Relaxed surfaces of CuNi3Al4 (Im-3m)

Miller indices refer to the conventional cell with roughly a = 5.8 Å. A slab's termination, or an adsorbate's site, needn't be the most stable one. Unless it was free, the lattice is the bulk crystal's, which may come from another functional.

A (110) slab (12 Al, 3 Cu and 9 Ni atoms), relaxed in r2SCAN with the first 8 atoms held:
24
Lattice="4.9937 0 0 -1.6646 4.7081 0 0 0 24.3333" pbc="T T F"
Ni 0 0 11.147
Al 2.497 0 11.147
Al -0.832 2.354 11.147
Cu 1.665 2.354 11.147
Al 0.832 1.177 13.186
Ni 3.329 1.177 13.186
Ni 0 3.531 13.186
Al 2.497 3.531 13.186
Cu 0 0 7.014
Al 2.497 0 7.04
Al -0.832 2.354 7.04
Ni 1.665 2.354 7.2
Al 0.82 1.16 9.085
Ni 3.319 1.184 9.142
Ni 0.01 3.524 9.142
Al 2.509 3.549 9.085
Al 2.497 0 15.222
Al -0.832 2.354 15.222
Ni 1.665 2.354 15.19
Cu 0 0 15.253
Ni 3.33 1.177 17.139
Ni -0.001 3.531 17.139
Al 0.844 1.193 17.365
Al 2.486 3.515 17.365

A (211) slab (20 Al, 5 Cu and 15 Ni atoms), relaxed in r2SCAN:
40
Lattice="4.9937 0 0 0 8.1547 0 0 0 25.9103" pbc="T T F"
Al 2.437 6.044 7.152
Ni 4.899 6.108 7.355
Al 0.838 4.038 8.14
Cu 3.342 8.122 8.199
Al 0.847 8.15 8.196
Ni 3.332 4.155 8.391
Al 4.181 2.039 9.295
Ni 1.714 2.033 9.364
Ni 1.628 6.112 9.533
Al 4.126 6.141 9.522
Ni 0.018 0.042 10.588
Al 2.508 0.029 10.566
Cu 0.009 4.05 10.564
Al 2.491 4.061 10.612
Al 0.844 2.043 11.755
Ni 3.338 2.041 11.767
Al 0.8 6.119 11.787
Ni 3.28 6.134 11.818
Cu 1.665 0.005 12.955
Al 4.161 0.021 12.955
Ni 1.665 4.067 12.955
Al 4.161 4.074 12.955
Ni 4.985 2.041 14.143
Ni 0.049 6.134 14.093
Al 2.53 6.119 14.123
Al 2.485 2.043 14.155
Al 0.821 0.029 15.344
Ni 3.311 0.042 15.322
Al 0.838 4.061 15.298
Cu 3.32 4.05 15.346
Ni 1.701 6.112 16.377
Al 4.196 6.141 16.389
Ni 1.615 2.033 16.546
Al 4.142 2.039 16.615
Ni 4.991 4.155 17.519
Cu 4.981 8.122 17.711
Al 2.482 8.15 17.715
Al 2.491 4.038 17.77
Ni 3.424 6.108 18.555
Al 0.892 6.044 18.759

A (321) slab (28 Al, 7 Cu and 21 Ni atoms), relaxed in r2SCAN with the first 24 atoms held:
56
Lattice="4.9937 0 0 -1.6646 12.4565 0 0 0 25.6982" pbc="T T F"
Cu 0 2.669 10.923
Al 2.497 2.669 10.923
Al -0.832 8.897 10.923
Ni 1.665 8.897 10.923
Al 0.832 0.445 11.693
Ni 3.329 0.445 11.693
Ni 0 6.673 11.693
Al 2.497 6.673 11.693
Al 0.832 4.449 12.464
Ni 3.329 4.449 12.464
Cu 0 10.677 12.464
Al 2.497 10.677 12.464
Ni 1.665 2.224 13.234
Al 4.161 2.224 13.234
Al 0.832 8.453 13.234
Ni 3.329 8.453 13.234
Ni 0 0 14.005
Al 2.497 0 14.005
Al -0.832 6.228 14.005
Cu 1.665 6.228 14.005
Ni 0 4.004 14.775
Al 2.497 4.004 14.775
Al -0.832 10.232 14.775
Ni 1.665 10.232 14.775
Al 2.45 1.364 7.166
Ni -0.081 1.27 7.343
Al -0.844 11.541 7.811
Cu 1.651 11.543 7.789
Al 0.838 3.161 8.528
Al 2.494 9.34 8.565
Ni 3.336 3.01 8.731
Ni -0.007 9.389 8.725
Al 0.84 7.132 9.334
Al 4.126 0.835 9.441
Cu 3.336 7.156 9.357
Ni 1.628 0.872 9.473
Al 4.184 4.915 10.042
Ni 1.712 4.915 10.117
Al 0.849 11.114 10.129
Ni 3.348 11.115 10.2
Al 0.844 1.798 15.52
Cu 3.338 1.812 15.564
Ni -0.043 8.02 15.592
Al 2.479 7.975 15.662
Ni 3.318 5.701 16.207
Ni 0.037 12.039 16.223
Al 2.536 12.033 16.243
Al 0.817 5.792 16.418
Ni 1.659 3.521 16.979
Al 0.83 9.8 17.135
Cu 3.329 9.828 17.122
Al 4.171 3.632 17.203
Ni 0.016 1.368 17.698
Al 2.507 1.406 17.959
Ni 1.753 11.666 18.353
Al -0.783 11.697 18.554
